Relaxed crystal structures

Li2PtCl6 (P-31m), relaxed in vdW-DF-cx:
{"group": "P-31m", "cell": {"a": 6.182, "c": 5.992}, "sites": [["Li", "2c", "1/3", "2/3", 0], ["Pt", "1a", 0, 0, 0], ["Cl", "6k", 0.3092, 0, 0.2246]]}

K2PtCl6 (Fm-3m), relaxed in vdW-DF-cx:
{"group": "Fm-3m", "cell": {"a": 9.739}, "sites": [["K", "8c", 0.25, 0.25, 0.25], ["Pt", "4a", 0, 0, 0], ["Cl", "24e", 0.2392, 0, 0]]}

K2PdCl6 (Fm-3m), relaxed in vdW-DF-cx:
{"group": "Fm-3m", "cell": {"a": 9.692}, "sites": [["K", "8c", 0.25, 0.25, 0.25], ["Pd", "4a", 0, 0, 0], ["Cl", "24e", 0.2398, 0, 0]]}

Li2PdCl6 (P-31m), relaxed in vdW-DF-cx:
{"group": "P-31m", "cell": {"a": 6.156, "c": 5.98}, "sites": [["Li", "2c", "1/3", "2/3", 0], ["Pd", "1a", 0, 0, 0], ["Cl", "6k", 0.3094, 0, 0.2252]]}

Na2PdCl6 (P-31m), relaxed in vdW-DF-cx:
{"group": "P-31m", "cell": {"a": 6.735, "c": 6.091}, "sites": [["Na", "2c", "1/3", "2/3", 0], ["Pd", "1a", 0, 0, 0], ["Cl", "6k", 0.2813, 0, 0.2244]]}

Li2PdCl6 (P-31m), relaxed in vdW-DF-cx:
{"group": "P-31m", "cell": {"a": 6.044, "c": 5.607}, "sites": [["Li", "2d", "1/3", "2/3", 0.5], ["Pd", "1a", 0, 0, 0], ["Cl", "6k", 0.3211, 0, 0.233]]}

Li2PdCl6 (R-3), relaxed in vdW-DF-cx:
{"group": "R-3", "cell": {"a": 6.167, "c": 17.32}, "sites": [["Li", "6c", 0, 0, 0.3314], ["Pd", "3a", 0, 0, 0], ["Cl", "18f", 0.3063, -0.0051, 0.0777]]}

Li2PdCl6 (C2/m), relaxed in vdW-DF-cx:
{"group": "C2/m", "cell": {"a": 6.177, "b": 10.649, "c": 6.162, "beta": 108.96}, "sites": [["Li", "4g", 0, 0.3338, 0], ["Pd", "2a", 0, 0, 0], ["Cl", "4i", 0.7649, 0, 0.2288], ["Cl", "8j", 0.2284, 0.1548, 0.2322]]}

Li2PdCl6 (C2/m), relaxed in vdW-DF-cx:
{"group": "C2/m", "cell": {"a": 7.432, "b": 10.731, "c": 6.204, "beta": 122.2}, "sites": [["Li", "4h", 0, 0.1565, 0.5], ["Pd", "2a", 0, 0, 0], ["Cl", "4i", 0.7777, 0, 0.159], ["Cl", "8j", 0.2044, 0.1537, 0.2965]]}

Li2TiCl6 (C2/m), relaxed in vdW-DF-cx:
{"group": "C2/m", "cell": {"a": 6.458, "b": 10.592, "c": 6.107, "beta": 112.38}, "sites": [["Li", "4h", 0, 0.1656, 0.5], ["Ti", "2a", 0, 0, 0], ["Cl", "4i", 0.7705, 0, 0.219], ["Cl", "8j", 0.2251, 0.1567, 0.2497]]}

Li2PdCl6 (R-3), relaxed in vdW-DF-cx:
{"group": "R-3", "cell": {"a": 6.227, "c": 16.571}, "sites": [["Li", "6c", 0, 0, 0.1955], ["Pd", "3a", 0, 0, 0], ["Cl", "18f", 0.2824, -0.0359, 0.0832]]}
